Relaxed structures from a DFT study of atomic Cl adsorbed on bare WC(0001), ending in W

They can include metastable forms and reference structures, such as a clean host or a free molecule. Learned potentials proposed many of the starting structures, and made any amorphous part.

A slab (C36ClW48), relaxed in rev-vdW-DF2 with the first 36 atoms held:
85
Lattice="10.1008 0 0 -5.0504 8.7475 0 0 0 25.075" pbc="T T F"
W 0 0 5.015
W 5.05 0 5.015
W 2.526 1.458 5.015
W 7.576 1.458 5.015
W 0 2.916 5.015
W 5.05 2.916 5.015
W -2.526 4.374 5.015
W 2.526 4.374 5.015
W 0 5.831 5.015
W 5.05 5.831 5.015
W -2.526 7.29 5.015
W 2.526 7.29 5.015
C 1.684 0 6.435
C 6.734 0 6.435
C -0.842 1.458 6.435
C 4.209 1.458 6.435
C 1.684 2.916 6.435
C 6.734 2.916 6.435
C -0.841 4.374 6.435
C 4.209 4.374 6.435
C -3.367 5.831 6.435
C 1.684 5.831 6.435
C -0.842 7.29 6.435
C 4.209 7.29 6.435
W 0 0 7.856
W 5.05 0 7.856
W 2.526 1.458 7.856
W 7.576 1.458 7.856
W 0 2.916 7.856
W 5.05 2.916 7.856
W -2.526 4.374 7.856
W 2.526 4.374 7.856
W 0 5.831 7.856
W 5.05 5.831 7.856
W -2.526 7.29 7.856
W 2.526 7.29 7.856
C 6.734 0 9.28
C -0.841 1.457 9.281
C 4.21 1.459 9.281
C 1.683 2.916 9.28
C 6.734 2.918 9.283
C -0.844 4.375 9.283
C 4.21 4.376 9.283
C -3.367 5.832 9.29
C 1.682 5.832 9.281
C -0.844 7.29 9.282
C 4.21 7.288 9.283
C -3.366 8.746 9.282
W 5.051 0.001 10.699
W 2.526 1.459 10.699
W 7.577 1.458 10.7
W 0 2.915 10.699
W 5.052 2.918 10.703
W -2.525 4.374 10.711
W 2.524 4.374 10.7
W -0.003 5.832 10.703
W 5.051 5.832 10.711
W -2.525 7.289 10.711
W 2.524 7.289 10.699
W -5.048 8.745 10.703
C 1.681 0 12.143
C 4.209 1.458 12.136
C 9.259 1.455 12.137
C 1.682 2.914 12.138
C 6.731 2.913 12.144
C -0.841 4.373 12.143
C 4.208 4.37 12.144
C 1.68 5.829 12.137
C -0.841 7.288 12.143
C 4.207 7.289 12.143
C 1.683 8.746 12.138
C 6.732 5.829 12.18
W -0.013 0.023 13.499
W 2.52 1.458 13.49
W 7.57 1.458 13.492
W 0 2.92 13.492
W 5.035 2.889 13.5
W -2.496 4.323 13.524
W 2.528 4.369 13.492
W 0.025 5.831 13.499
W 4.992 5.831 13.524
W -2.497 7.339 13.522
W 2.528 7.293 13.492
W 0.002 8.743 13.49
Cl 6.73 5.825 15.314

A slab (C36ClW48), relaxed in vdW-DF2 with the first 36 atoms held:
85
Lattice="10.3133 0 0 -5.1566 8.9315 0 0 0 25.6025" pbc="T T F"
W 0 0 5.12
W 5.156 0 5.12
W 2.579 1.489 5.12
W 7.735 1.489 5.12
W 0 2.977 5.12
W 5.156 2.977 5.12
W -2.579 4.466 5.12
W 2.579 4.466 5.12
W 0 5.954 5.12
W 5.156 5.954 5.12
W -2.579 7.443 5.12
W 2.579 7.443 5.12
C 1.719 0 6.571
C 6.876 0 6.571
C -0.859 1.489 6.571
C 4.297 1.489 6.571
C 1.719 2.977 6.571
C 6.876 2.977 6.571
C -0.859 4.466 6.571
C 4.297 4.466 6.571
C -3.438 5.954 6.571
C 1.72 5.954 6.571
C -0.859 7.443 6.571
C 4.297 7.443 6.571
W 0 0 8.022
W 5.156 0 8.022
W 2.579 1.489 8.022
W 7.735 1.489 8.022
W 0 2.977 8.022
W 5.156 2.977 8.022
W -2.579 4.466 8.022
W 2.579 4.466 8.022
W 0 5.954 8.022
W 5.156 5.954 8.022
W -2.579 7.443 8.022
W 2.579 7.443 8.022
C 6.876 0.001 9.473
C -0.858 1.488 9.474
C 4.298 1.491 9.474
C 1.719 2.978 9.473
C 6.876 2.98 9.476
C -0.862 4.467 9.476
C 4.299 4.468 9.476
C -3.437 5.955 9.485
C 1.717 5.955 9.474
C -0.862 7.444 9.475
C 4.299 7.441 9.476
C -3.437 8.929 9.475
W 5.157 0.002 10.918
W 2.58 1.49 10.918
W 7.737 1.489 10.918
W 0 2.976 10.918
W 5.16 2.982 10.923
W -2.578 4.467 10.933
W 2.577 4.467 10.918
W -0.005 5.955 10.923
W 5.158 5.955 10.933
W -2.578 7.443 10.932
W 2.577 7.443 10.918
W -5.153 8.927 10.923
C 1.721 -0.001 12.393
C 4.298 1.492 12.383
C 9.455 1.484 12.384
C 1.718 2.976 12.385
C 6.877 2.975 12.393
C -0.861 4.462 12.393
C 4.295 4.466 12.393
C 1.713 5.952 12.384
C 6.874 5.952 12.439
C -0.861 7.444 12.393
C 4.294 7.44 12.393
C 1.718 8.93 12.385
W -0.015 0.027 13.774
W 2.573 1.49 13.765
W 7.729 1.488 13.766
W 5.139 2.947 13.775
W 0.002 2.982 13.766
W -2.543 4.405 13.805
W 2.581 4.46 13.766
W 0.03 5.954 13.774
W 5.087 5.955 13.805
W 2.581 7.448 13.766
W -2.544 7.503 13.803
W 0.003 8.928 13.765
Cl 6.871 5.946 15.675

A slab (C36ClW48), relaxed in RPBE with the first 36 atoms held:
85
Lattice="10.1612 0 0 -5.0806 8.7998 0 0 0 25.225" pbc="T T F"
W 0 0 5.045
W 5.08 0 5.045
W 2.541 1.467 5.045
W 7.621 1.467 5.045
W 0 2.933 5.045
W 5.08 2.933 5.045
W -2.541 4.4 5.045
W 2.541 4.4 5.045
W 0 5.866 5.045
W 5.08 5.866 5.045
W -2.541 7.333 5.045
W 2.541 7.333 5.045
C 1.694 0 6.474
C 6.774 0 6.474
C -0.847 1.467 6.474
C 4.234 1.467 6.474
C 1.694 2.933 6.474
C 6.774 2.933 6.474
C -0.847 4.4 6.474
C 4.234 4.4 6.474
C -3.387 5.866 6.474
C 1.694 5.866 6.474
C -0.847 7.333 6.474
C 4.234 7.333 6.474
W 0 0 7.904
W 5.08 0 7.904
W 2.541 1.467 7.904
W 7.621 1.467 7.904
W 0 2.933 7.904
W 5.08 2.933 7.904
W -2.541 4.4 7.904
W 2.541 4.4 7.904
W 0 5.866 7.904
W 5.08 5.866 7.904
W -2.541 7.333 7.904
W 2.541 7.333 7.904
C 6.775 0.001 9.335
C -0.846 1.466 9.336
C 4.235 1.468 9.336
C 1.693 2.934 9.335
C 6.775 2.936 9.337
C -0.849 4.401 9.337
C 4.235 4.402 9.337
C -3.387 5.867 9.345
C 1.692 5.867 9.336
C -0.849 7.334 9.337
C 4.236 7.332 9.337
C -3.386 8.798 9.337
W 5.081 0.001 10.761
W 2.542 1.468 10.761
W 7.622 1.467 10.761
W 0 2.933 10.761
W 5.082 2.936 10.765
W -2.54 4.4 10.773
W 2.54 4.401 10.761
W -0.003 5.867 10.765
W 5.081 5.867 10.773
W -2.54 7.333 10.773
W 2.539 7.333 10.761
W -5.078 8.797 10.765
C 1.692 0 12.215
C 4.234 1.468 12.207
C 9.315 1.463 12.208
C 1.693 2.932 12.209
C 6.772 2.931 12.216
C -0.846 4.399 12.215
C 4.232 4.397 12.216
C 1.689 5.864 12.208
C -0.846 7.332 12.215
C 4.232 7.333 12.215
C 1.693 8.799 12.209
C 6.773 5.864 12.253
W -0.013 0.022 13.574
W 2.535 1.467 13.566
W 7.616 1.466 13.568
W 0.001 2.937 13.568
W 5.066 2.908 13.575
W -2.511 4.349 13.601
W 2.543 4.395 13.568
W 0.025 5.866 13.574
W 5.022 5.866 13.601
W 2.543 7.337 13.568
W -2.512 7.382 13.599
W 0.002 8.796 13.566
Cl 6.77 5.859 15.421

A slab (C36W48), relaxed in rev-vdW-DF2 with the first 36 atoms held:
84
Lattice="10.1008 0 0 -5.0504 8.7475 0 0 0 25.075" pbc="T T F"
W 0 0 5.015
W 5.05 0 5.015
W 2.526 1.458 5.015
W 7.576 1.458 5.015
W 0 2.916 5.015
W 5.05 2.916 5.015
W -2.526 4.374 5.015
W 2.526 4.374 5.015
W 0 5.831 5.015
W 5.05 5.831 5.015
W -2.526 7.29 5.015
W 2.526 7.29 5.015
C 1.684 0 6.435
C 6.734 0 6.435
C -0.842 1.458 6.435
C 4.209 1.458 6.435
C 1.684 2.916 6.435
C 6.734 2.916 6.435
C -0.841 4.374 6.435
C 4.209 4.374 6.435
C -3.367 5.831 6.435
C 1.684 5.831 6.435
C -0.842 7.29 6.435
C 4.209 7.29 6.435
W 0 0 7.856
W 5.05 0 7.856
W 2.526 1.458 7.856
W 7.576 1.458 7.856
W 0 2.916 7.856
W 5.05 2.916 7.856
W -2.526 4.374 7.856
W 2.526 4.374 7.856
W 0 5.831 7.856
W 5.05 5.831 7.856
W -2.526 7.29 7.856
W 2.526 7.29 7.856
C 1.684 0.001 9.281
C 6.734 0.001 9.281
C -0.842 1.458 9.281
C 4.209 1.458 9.282
C 1.684 2.916 9.281
C 6.734 2.916 9.281
C -0.842 4.374 9.281
C 4.209 4.374 9.282
C -3.367 5.832 9.281
C 1.684 5.832 9.281
C -0.842 7.29 9.281
C 4.209 7.29 9.281
W 0 0 10.704
W 5.05 0 10.704
W 2.525 1.458 10.704
W 7.576 1.458 10.704
W 0 2.916 10.704
W 5.05 2.916 10.704
W -2.525 4.374 10.704
W 2.525 4.374 10.704
W 0 5.832 10.704
W 5.05 5.832 10.704
W -2.525 7.29 10.704
W 2.525 7.29 10.704
C 4.208 1.457 12.142
C 9.258 1.457 12.142
C 1.683 2.915 12.142
C 6.733 2.915 12.142
C -0.842 4.373 12.142
C 4.208 4.373 12.142
C 1.683 5.831 12.142
C 6.733 5.831 12.142
C -0.842 7.288 12.142
C 4.208 7.289 12.142
C -3.368 8.747 12.142
C 1.683 8.747 12.142
W 0 0 13.501
W 5.05 0 13.501
W 2.525 1.458 13.501
W 7.576 1.458 13.501
W 0 2.916 13.501
W 5.05 2.916 13.501
W -2.525 4.374 13.501
W 2.525 4.374 13.501
W 0 5.832 13.501
W 5.05 5.832 13.501
W -2.525 7.29 13.501
W 2.525 7.29 13.501

A slab (C36W48), relaxed in vdW-DF2 with the first 36 atoms held:
84
Lattice="10.3133 0 0 -5.1566 8.9315 0 0 0 25.6025" pbc="T T F"
W 0 0 5.12
W 5.156 0 5.12
W 2.579 1.489 5.12
W 7.735 1.489 5.12
W 0 2.977 5.12
W 5.156 2.977 5.12
W -2.579 4.466 5.12
W 2.579 4.466 5.12
W 0 5.954 5.12
W 5.156 5.954 5.12
W -2.579 7.443 5.12
W 2.579 7.443 5.12
C 1.719 0 6.571
C 6.876 0 6.571
C -0.859 1.489 6.571
C 4.297 1.489 6.571
C 1.719 2.977 6.571
C 6.876 2.977 6.571
C -0.859 4.466 6.571
C 4.297 4.466 6.571
C -3.438 5.954 6.571
C 1.72 5.954 6.571
C -0.859 7.443 6.571
C 4.297 7.443 6.571
W 0 0 8.022
W 5.156 0 8.022
W 2.579 1.489 8.022
W 7.735 1.489 8.022
W 0 2.977 8.022
W 5.156 2.977 8.022
W -2.579 4.466 8.022
W 2.579 4.466 8.022
W 0 5.954 8.022
W 5.156 5.954 8.022
W -2.579 7.443 8.022
W 2.579 7.443 8.022
C 1.719 0.001 9.474
C 6.876 0.001 9.474
C -0.859 1.489 9.474
C 4.297 1.489 9.474
C 1.719 2.978 9.474
C 6.876 2.978 9.474
C -0.859 4.466 9.474
C 4.297 4.466 9.474
C -3.438 5.955 9.474
C 1.719 5.955 9.474
C -0.859 7.444 9.474
C 4.297 7.444 9.474
W 0 0 10.924
W 5.157 0 10.924
W 2.578 1.489 10.924
W 7.735 1.489 10.924
W 0 2.978 10.924
W 5.157 2.978 10.924
W -2.578 4.466 10.924
W 2.578 4.466 10.924
W 0 5.955 10.924
W 5.157 5.955 10.924
W -2.578 7.443 10.924
W 2.578 7.443 10.924
C 4.296 1.487 12.39
C 9.453 1.488 12.39
C 1.718 2.976 12.39
C 6.875 2.976 12.39
C -0.86 4.465 12.39
C 4.296 4.465 12.39
C 1.718 5.953 12.39
C 6.875 5.953 12.39
C -0.86 7.442 12.39
C 4.296 7.442 12.39
C -3.439 8.93 12.39
C 1.718 8.93 12.39
W 0 0 13.777
W 5.157 0 13.777
W 2.578 1.489 13.777
W 7.735 1.489 13.777
W 0 2.977 13.777
W 5.157 2.977 13.777
W -2.578 4.466 13.777
W 2.578 4.466 13.777
W 0 5.955 13.777
W 5.157 5.955 13.777
W -2.578 7.443 13.777
W 2.578 7.443 13.777

A slab (C36W48), relaxed in RPBE with the first 36 atoms held:
84
Lattice="10.1612 0 0 -5.0806 8.7998 0 0 0 25.225" pbc="T T F"
W 0 0 5.045
W 5.08 0 5.045
W 2.541 1.467 5.045
W 7.621 1.467 5.045
W 0 2.933 5.045
W 5.08 2.933 5.045
W -2.541 4.4 5.045
W 2.541 4.4 5.045
W 0 5.866 5.045
W 5.08 5.866 5.045
W -2.541 7.333 5.045
W 2.541 7.333 5.045
C 1.694 0 6.474
C 6.774 0 6.474
C -0.847 1.467 6.474
C 4.234 1.467 6.474
C 1.694 2.933 6.474
C 6.774 2.933 6.474
C -0.847 4.4 6.474
C 4.234 4.4 6.474
C -3.387 5.866 6.474
C 1.694 5.866 6.474
C -0.847 7.333 6.474
C 4.234 7.333 6.474
W 0 0 7.904
W 5.08 0 7.904
W 2.541 1.467 7.904
W 7.621 1.467 7.904
W 0 2.933 7.904
W 5.08 2.933 7.904
W -2.541 4.4 7.904
W 2.541 4.4 7.904
W 0 5.866 7.904
W 5.08 5.866 7.904
W -2.541 7.333 7.904
W 2.541 7.333 7.904
C 1.694 0.001 9.335
C 6.774 0.001 9.335
C -0.847 1.467 9.335
C 4.234 1.467 9.336
C 1.694 2.934 9.335
C 6.774 2.934 9.335
C -0.847 4.4 9.335
C 4.234 4.4 9.336
C -3.387 5.867 9.335
C 1.694 5.867 9.335
C -0.847 7.334 9.335
C 4.234 7.334 9.335
W 0 0 10.765
W 5.081 0 10.765
W 2.54 1.467 10.765
W 7.621 1.467 10.765
W 0 2.933 10.765
W 5.081 2.933 10.765
W -2.54 4.4 10.765
W 2.54 4.4 10.765
W 0 5.867 10.765
W 5.081 5.867 10.765
W -2.54 7.333 10.765
W 2.54 7.333 10.765
C 4.233 1.465 12.211
C 9.313 1.465 12.211
C 1.693 2.932 12.211
C 6.773 2.932 12.211
C -0.848 4.398 12.211
C 4.233 4.399 12.211
C 1.693 5.865 12.211
C 6.773 5.865 12.211
C -0.848 7.332 12.211
C 4.233 7.332 12.211
C -3.388 8.798 12.211
C 1.693 8.798 12.211
W 0 0 13.575
W 5.08 0 13.575
W 2.54 1.466 13.575
W 7.621 1.466 13.575
W 0 2.933 13.575
W 5.08 2.933 13.575
W -2.541 4.4 13.575
W 2.54 4.4 13.575
W 0 5.866 13.575
W 5.08 5.866 13.575
W -2.541 7.333 13.575
W 2.54 7.333 13.575
